Relaxed structures from a DFT study of the asymmetric 40.5° grain boundary (5 -14 3)/(-5 -13 6) (Σ23) in bcc W

They can include metastable forms and reference structures, such as a clean host or a free molecule. Learned potentials proposed many of the starting structures, and made any amorphous part.

A form of the boundary (W294), relaxed in r2SCAN:
294
Lattice="10.5103 0 0.0111 0.9555 14.4907 -0.0078 -2.5454 -2.4952 31.3686" pbc="T T T"
W 0.478 7.245 0
W 5.733 7.245 0
W 0.972 2.022 0.155
W 6.227 2.022 0.155
W 2.372 11.269 0.488
W 7.627 11.269 0.488
W 2.867 6.052 0.605
W 8.122 6.052 0.605
W 3.348 0.824 0.795
W 8.603 0.824 0.795
W 4.774 10.078 1.112
W 10.029 10.078 1.112
W 5.254 4.862 1.2
W 10.509 4.862 1.2
W 1.43 14.104 1.468
W 6.685 14.104 1.468
W 1.896 8.879 1.708
W 7.151 8.879 1.708
W 2.403 3.672 1.802
W 7.658 3.672 1.802
W 3.796 12.909 2.147
W 9.052 12.909 2.146
W 4.306 7.675 2.316
W 9.561 7.675 2.316
W 4.795 2.47 2.414
W 10.05 2.469 2.414
W 0.95 11.725 2.781
W 6.205 11.725 2.781
W 1.407 6.487 2.918
W 6.663 6.487 2.918
W 1.954 1.243 3.052
W 7.209 1.243 3.053
W 3.332 10.531 3.402
W 8.587 10.531 3.402
W 3.825 5.277 3.543
W 9.08 5.277 3.544
W 4.305 0.064 3.694
W 9.561 0.064 3.694
W 0.953 4.106 4.043
W 6.208 4.106 4.043
W 0.463 9.31 4.072
W 5.718 9.309 4.072
W 2.87 8.108 4.511
W 8.125 8.108 4.511
W 2.322 13.418 4.573
W 7.577 13.418 4.573
W 3.352 2.87 4.689
W 8.607 2.87 4.69
W 4.656 12.209 5.048
W 9.911 12.209 5.047
W 0.648 1.775 5.228
W 5.903 1.775 5.227
W 5.181 6.892 5.462
W 10.437 6.893 5.462
W 1.865 10.965 5.712
W 7.12 10.965 5.712
W 2.285 5.573 5.779
W 7.54 5.573 5.78
W 3.394 0.57 6.108
W 8.65 0.569 6.108
W 5.007 3.957 6.466
W 10.263 3.959 6.465
W 4.466 9.933 6.464
W 9.721 9.933 6.464
W 2.373 8.037 6.974
W 7.628 8.038 6.974
W 0.485 12.856 7.364
W 5.741 12.856 7.363
W 0.824 0.729 7.528
W 6.079 0.729 7.528
W 2.302 3.158 7.524
W 7.558 3.157 7.524
W 3.111 12.508 7.685
W 8.366 12.508 7.685
W 3.743 5.613 7.984
W 8.998 5.614 7.985
W 5.097 7.894 8.165
W 10.352 7.894 8.165
W 1.394 10.148 8.289
W 6.65 10.148 8.289
W 3.283 0.325 8.75
W 8.539 0.325 8.75
W 4.671 2.686 8.861
W 9.926 2.686 8.86
W 0.919 5.036 9.033
W 6.174 5.035 9.033
W 2.306 7.353 9.456
W 7.561 7.353 9.456
W 3.732 9.729 9.487
W 8.987 9.729 9.487
W 5.224 11.976 9.755
W 10.479 11.976 9.755
W 0.436 -0.198 9.946
W 5.691 -0.198 9.946
W 1.83 2.183 10.115
W 7.085 2.183 10.116
W 3.265 4.491 10.367
W 8.52 4.492 10.367
W 4.721 6.847 10.625
W 9.976 6.847 10.625
W 0.887 9.196 10.807
W 6.142 9.196 10.807
W 2.354 11.521 10.963
W 7.609 11.521 10.963
W 2.809 -0.671 11.18
W 8.064 -0.671 11.18
W 4.241 1.675 11.387
W 9.496 1.675 11.387
W 0.411 4 11.579
W 5.666 4 11.579
W 1.849 6.33 11.854
W 7.104 6.33 11.854
W 3.284 8.685 12.047
W 8.539 8.685 12.047
W 4.712 11.006 12.238
W 9.967 11.006 12.238
W 0.906 13.329 12.446
W 6.161 13.329 12.446
W 1.373 1.172 12.64
W 6.628 1.172 12.64
W 2.8 3.495 12.853
W 8.055 3.495 12.853
W 4.24 5.829 13.078
W 9.495 5.829 13.078
W 0.42 8.175 13.303
W 5.675 8.175 13.303
W 1.854 10.504 13.494
W 7.11 10.505 13.494
W 3.286 12.827 13.702
W 8.541 12.827 13.702
W 3.761 0.663 13.889
W 9.016 0.663 13.889
W -0.066 2.992 14.103
W 5.189 2.992 14.103
W 1.369 5.319 14.329
W 6.625 5.319 14.329
W 2.806 7.664 14.549
W 8.061 7.664 14.549
W 4.243 9.998 14.755
W 9.498 9.998 14.755
W 0.418 12.323 14.952
W 5.673 12.323 14.952
W 0.894 0.162 15.158
W 6.149 0.162 15.158
W 2.325 2.484 15.358
W 7.58 2.484 15.358
W 3.76 4.819 15.575
W 9.015 4.819 15.575
W -0.062 7.157 15.794
W 5.193 7.157 15.794
W 1.374 9.492 16.012
W 6.629 9.492 16.012
W 2.805 11.815 16.212
W 8.06 11.815 16.212
W 3.28 -0.346 16.418
W 8.536 -0.346 16.418
W -0.545 1.979 16.614
W 4.711 1.979 16.614
W 0.892 4.312 16.821
W 6.147 4.312 16.821
W 2.329 6.657 17.041
W 7.584 6.657 17.041
W 3.764 8.985 17.266
W 9.019 8.985 17.266
W -0.062 11.314 17.48
W 5.193 11.314 17.481
W 0.412 -0.851 17.668
W 5.667 -0.851 17.668
W 1.844 1.472 17.875
W 7.099 1.472 17.875
W 3.278 3.801 18.066
W 8.533 3.801 18.066
W -0.542 6.147 18.291
W 4.714 6.147 18.291
W 0.899 8.481 18.517
W 6.154 8.481 18.517
W 2.326 10.804 18.73
W 7.581 10.804 18.73
W 2.793 -1.352 18.924
W 8.048 -1.352 18.924
W -1.014 0.971 19.132
W 4.241 0.971 19.132
W 0.414 3.292 19.322
W 5.669 3.292 19.322
W 1.849 5.646 19.516
W 7.105 5.646 19.516
W 3.288 7.977 19.791
W 8.543 7.977 19.791
W -0.542 10.302 19.983
W 4.713 10.302 19.983
W 0.89 12.647 20.189
W 6.145 12.647 20.189
W 1.345 0.456 20.407
W 6.6 0.455 20.407
W 2.811 2.78 20.563
W 8.066 2.78 20.563
W -1.022 5.129 20.744
W 4.233 5.129 20.744
W 0.433 7.485 21.003
W 5.688 7.485 21.003
W 1.869 9.793 21.254
W 7.124 9.793 21.254
W 3.262 12.175 21.424
W 8.517 12.175 21.424
W -1.526 0 21.615
W 3.729 0 21.615
W -0.034 2.247 21.883
W 5.221 2.247 21.883
W 1.392 4.623 21.914
W 6.648 4.624 21.914
W 2.779 6.941 22.337
W 8.035 6.941 22.337
W -0.973 9.29 22.509
W 4.282 9.29 22.509
W 0.415 11.651 22.619
W 5.67 11.652 22.619
W 2.304 1.828 23.081
W 7.559 1.828 23.08
W -1.399 4.083 23.205
W 3.856 4.083 23.205
W -0.044 6.363 23.385
W 5.211 6.363 23.385
W 0.588 -0.532 23.685
W 5.843 -0.532 23.685
W 1.395 8.819 23.846
W 6.651 8.819 23.846
W 2.874 11.247 23.842
W 8.13 11.248 23.841
W 3.213 -0.88 24.007
W 8.468 -0.88 24.006
W 1.326 3.939 24.396
W 6.581 3.939 24.396
W -0.768 2.043 24.905
W 4.488 2.043 24.905
W -1.309 8.018 24.904
W 3.946 8.019 24.904
W 0.304 11.407 25.262
W 5.559 11.406 25.262
W 1.414 6.403 25.59
W 6.669 6.403 25.59
W 1.833 1.012 25.658
W 7.088 1.012 25.658
W -1.483 5.084 25.908
W 3.772 5.084 25.908
W 3.05 10.201 26.142
W 8.306 10.202 26.142
W -0.958 -0.233 26.322
W 4.297 -0.233 26.322
W 0.346 9.107 26.68
W 5.601 9.107 26.681
W 1.376 -1.441 26.797
W 6.631 -1.441 26.797
W 0.829 3.868 26.859
W 6.084 3.869 26.859
W 3.235 2.667 27.298
W 8.49 2.667 27.298
W 2.746 7.87 27.326
W 8.001 7.87 27.327
W -0.607 11.912 27.676
W 4.648 11.912 27.676
W -0.127 6.7 27.826
W 5.128 6.7 27.826
W 0.366 1.445 27.968
W 5.621 1.445 27.968
W 1.744 10.733 28.317
W 6.999 10.733 28.317
W 2.291 5.489 28.452
W 7.546 5.489 28.452
W 2.749 0.251 28.588
W 8.004 0.251 28.588
W -1.096 9.507 28.956
W 4.159 9.507 28.956
W -0.607 4.301 29.053
W 4.648 4.301 29.053
W -0.098 -0.933 29.223
W 5.157 -0.933 29.223
W 1.296 8.305 29.568
W 6.551 8.305 29.568
W 1.802 3.097 29.661
W 7.057 3.097 29.661
W 2.268 -2.128 29.902
W 7.523 -2.128 29.902
W -1.555 7.115 30.17
W 3.7 7.115 30.17
W -1.075 1.899 30.258
W 4.18 1.898 30.258
W 0.35 11.153 30.574
W 5.605 11.153 30.574
W 0.831 5.924 30.765
W 6.086 5.924 30.765
W 1.326 0.707 30.881
W 6.581 0.707 30.881
W 2.727 9.955 31.215
W 7.982 9.955 31.215

A form of the boundary (W294), relaxed in r2SCAN:
294
Lattice="10.5103 0 0.003 0.9555 14.4907 -0.0002 1.8904 3.602 31.3511" pbc="T T T"
W 1.181 11.855 0.159
W 6.436 11.855 0.159
W 1.669 6.651 0.297
W 6.924 6.651 0.297
W 2.162 1.431 0.483
W 7.417 1.431 0.483
W 3.57 10.664 0.788
W 8.825 10.664 0.788
W 4.064 5.463 0.922
W 9.319 5.463 0.922
W 4.539 0.223 1.113
W 9.794 0.223 1.113
W 0.713 9.474 1.425
W 5.968 9.474 1.425
W 1.19 4.277 1.505
W 6.445 4.277 1.505
W 2.628 13.494 1.798
W 7.883 13.494 1.798
W 3.087 8.285 2.016
W 8.342 8.285 2.016
W 3.598 3.079 2.121
W 8.853 3.079 2.121
W 4.983 12.305 2.447
W 10.238 12.305 2.447
W 5.502 7.085 2.636
W 10.757 7.085 2.636
W 0.735 1.877 2.729
W 5.99 1.877 2.729
W 2.138 11.12 3.099
W 7.393 11.119 3.099
W 2.604 5.895 3.228
W 7.859 5.895 3.228
W 3.152 0.646 3.359
W 8.408 0.646 3.359
W 4.519 9.937 3.718
W 9.774 9.937 3.718
W 5.021 4.683 3.859
W 10.276 4.683 3.859
W 1.194 13.957 3.993
W 6.449 13.957 3.993
W 2.145 3.513 4.344
W 7.4 3.513 4.344
W 1.645 8.712 4.413
W 6.9 8.712 4.413
W 4.067 7.519 4.823
W 9.322 7.519 4.823
W 3.513 12.83 4.902
W 8.768 12.83 4.902
W 4.544 2.265 5.009
W 9.8 2.265 5.009
W 5.833 11.616 5.348
W 11.088 11.616 5.348
W 1.847 1.171 5.533
W 7.102 1.171 5.533
W 1.131 6.309 5.763
W 6.386 6.309 5.764
W 3.081 10.371 6.023
W 8.337 10.371 6.023
W 3.493 4.954 6.104
W 8.748 4.954 6.104
W 5.554 14.448 6.391
W 10.808 14.448 6.391
W 0.988 3.321 6.773
W 6.243 3.322 6.773
W 5.565 9.449 6.875
W 10.82 9.449 6.874
W 3.689 7.363 7.299
W 8.944 7.363 7.299
W 1.757 12.259 7.591
W 7.012 12.259 7.591
W 3.541 2.51 7.849
W 8.796 2.51 7.849
W 3.022 14.597 7.816
W 8.278 14.597 7.816
W 4.989 4.944 8.301
W 10.245 4.944 8.301
W 1.115 7.208 8.464
W 6.37 7.208 8.464
W 2.634 9.458 8.582
W 7.889 9.458 8.582
W 4.165 11.771 8.556
W 9.42 11.771 8.556
W 5.491 14.135 9.03
W 10.747 14.135 9.03
W 0.658 2.019 9.172
W 5.914 2.019 9.172
W 2.16 4.348 9.365
W 7.415 4.348 9.365
W 3.544 6.659 9.764
W 8.799 6.659 9.764
W 4.993 8.999 9.821
W 10.248 8.999 9.821
W 6.47 11.285 9.992
W 11.725 11.285 9.992
W 2.647 13.621 10.24
W 7.902 13.62 10.239
W 3.081 1.501 10.422
W 8.337 1.501 10.422
W 4.512 3.811 10.686
W 9.767 3.812 10.686
W 5.97 6.156 10.937
W 11.225 6.156 10.937
W 2.137 8.504 11.118
W 7.392 8.504 11.118
W 3.599 10.82 11.256
W 8.855 10.82 11.255
W 5.021 13.13 11.466
W 10.276 13.13 11.466
W 6.444 15.476 11.681
W 11.699 15.476 11.681
W 1.659 3.311 11.897
W 6.914 3.311 11.897
W 3.097 5.638 12.172
W 8.352 5.638 12.172
W 4.533 7.987 12.357
W 9.788 7.987 12.357
W 5.969 10.314 12.529
W 11.224 10.314 12.529
W 2.151 12.635 12.721
W 7.406 12.635 12.721
W 3.579 14.974 12.938
W 8.834 14.974 12.938
W 4.052 2.805 13.167
W 9.307 2.805 13.167
W 5.489 5.135 13.401
W 10.744 5.135 13.401
W 1.669 7.477 13.611
W 6.924 7.477 13.611
W 3.105 9.812 13.792
W 8.36 9.812 13.792
W 4.537 12.14 13.987
W 9.792 12.14 13.987
W 5.968 14.467 14.191
W 11.223 14.467 14.191
W 1.187 2.302 14.417
W 6.442 2.302 14.417
W 2.618 4.625 14.648
W 7.873 4.625 14.648
W 4.054 6.964 14.859
W 9.309 6.964 14.859
W 5.49 9.301 15.045
W 10.745 9.301 15.045
W 1.669 11.634 15.237
W 6.924 11.634 15.237
W 3.1 13.965 15.448
W 8.355 13.965 15.448
W 3.577 1.8 15.675
W 8.832 1.801 15.676
W 5.01 4.127 15.902
W 10.265 4.127 15.902
W 6.441 6.458 16.114
W 11.696 6.458 16.114
W 2.62 8.791 16.306
W 7.875 8.791 16.306
W 4.056 11.127 16.491
W 9.311 11.127 16.491
W 5.492 13.467 16.703
W 10.747 13.467 16.703
W 6.923 15.789 16.934
W 12.178 15.789 16.934
W 2.142 3.624 17.159
W 7.397 3.624 17.159
W 3.573 5.952 17.364
W 8.828 5.952 17.364
W 5.005 8.28 17.558
W 10.26 8.28 17.558
W 6.441 10.614 17.739
W 11.696 10.614 17.739
W 2.621 12.956 17.95
W 7.876 12.956 17.95
W 4.058 15.287 18.183
W 9.313 15.287 18.183
W 4.531 3.118 18.413
W 9.786 3.118 18.413
W 5.959 5.457 18.63
W 11.214 5.457 18.63
W 2.141 7.778 18.821
W 7.396 7.778 18.821
W 3.577 10.105 18.993
W 8.833 10.105 18.993
W 5.013 12.454 19.179
W 10.268 12.454 19.179
W 6.451 14.78 19.453
W 11.706 14.78 19.453
W 1.666 2.616 19.67
W 6.921 2.616 19.67
W 3.089 4.962 19.884
W 8.344 4.962 19.884
W 4.51 7.272 20.095
W 9.766 7.272 20.095
W 5.973 9.588 20.232
W 11.228 9.588 20.232
W 2.14 11.936 20.414
W 7.395 11.936 20.414
W 3.598 14.28 20.664
W 8.853 14.28 20.664
W 5.028 16.591 20.928
W 10.284 16.591 20.928
W 5.463 4.471 21.111
W 10.718 4.471 21.111
W 1.64 6.806 21.359
W 6.895 6.807 21.359
W 3.117 9.093 21.53
W 8.372 9.093 21.53
W 4.566 11.433 21.587
W 9.821 11.433 21.587
W 5.95 13.744 21.986
W 11.205 13.744 21.986
W 7.452 16.073 22.179
W 12.707 16.073 22.178
W 2.619 3.957 22.321
W 7.874 3.957 22.321
W 3.945 6.321 22.795
W 9.2 6.321 22.795
W 5.476 8.634 22.768
W 10.731 8.634 22.768
W 6.995 10.883 22.886
W 12.25 10.883 22.886
W 3.12 13.148 23.049
W 8.376 13.147 23.049
W 5.088 3.495 23.534
W 10.343 3.495 23.534
W 4.569 15.581 23.502
W 9.824 15.581 23.502
W 6.353 5.833 23.76
W 11.608 5.833 23.76
W 4.421 10.729 24.052
W 9.676 10.729 24.052
W 2.545 8.643 24.476
W 7.8 8.643 24.476
W 7.122 14.77 24.577
W 12.377 14.77 24.577
W 2.557 3.644 24.96
W 7.811 3.643 24.96
W 4.617 13.138 25.247
W 9.872 13.138 25.247
W 5.029 7.72 25.328
W 10.284 7.72 25.328
W 6.979 11.783 25.587
W 12.234 11.783 25.587
W 6.263 16.921 25.818
W 11.518 16.921 25.818
W 2.277 6.476 26.003
W 7.532 6.476 26.003
W 3.565 15.827 26.342
W 8.821 15.826 26.341
W 4.597 5.262 26.449
W 9.852 5.262 26.449
W 4.043 10.573 26.528
W 9.298 10.573 26.528
W 6.465 9.38 26.937
W 11.72 9.38 26.937
W 5.965 14.578 27.007
W 11.22 14.578 27.007
W 6.916 4.134 27.358
W 12.171 4.134 27.358
W 3.089 13.408 27.492
W 8.344 13.408 27.492
W 3.591 8.155 27.633
W 8.846 8.155 27.633
W 4.957 17.445 27.991
W 10.213 17.445 27.991
W 5.506 12.197 28.123
W 10.761 12.197 28.123
W 5.972 6.972 28.251
W 11.227 6.972 28.251
W 7.375 16.215 28.622
W 12.63 16.215 28.622
W 2.608 11.007 28.715
W 7.863 11.007 28.715
W 3.127 5.787 28.903
W 8.382 5.787 28.903
W 4.512 15.013 29.23
W 9.767 15.013 29.23
W 5.023 9.806 29.334
W 10.278 9.806 29.334
W 5.482 4.598 29.552
W 10.737 4.598 29.552
W 6.92 13.814 29.846
W 12.175 13.814 29.846
W 7.397 8.618 29.926
W 12.652 8.618 29.926
W 3.571 17.868 30.237
W 8.826 17.868 30.238
W 4.046 12.628 30.429
W 9.301 12.628 30.429
W 4.54 7.428 30.563
W 9.795 7.428 30.563
W 5.948 16.661 30.868
W 11.203 16.661 30.868
W 6.441 11.441 31.054
W 11.696 11.441 31.054
W 6.929 6.237 31.191
W 12.184 6.237 31.191
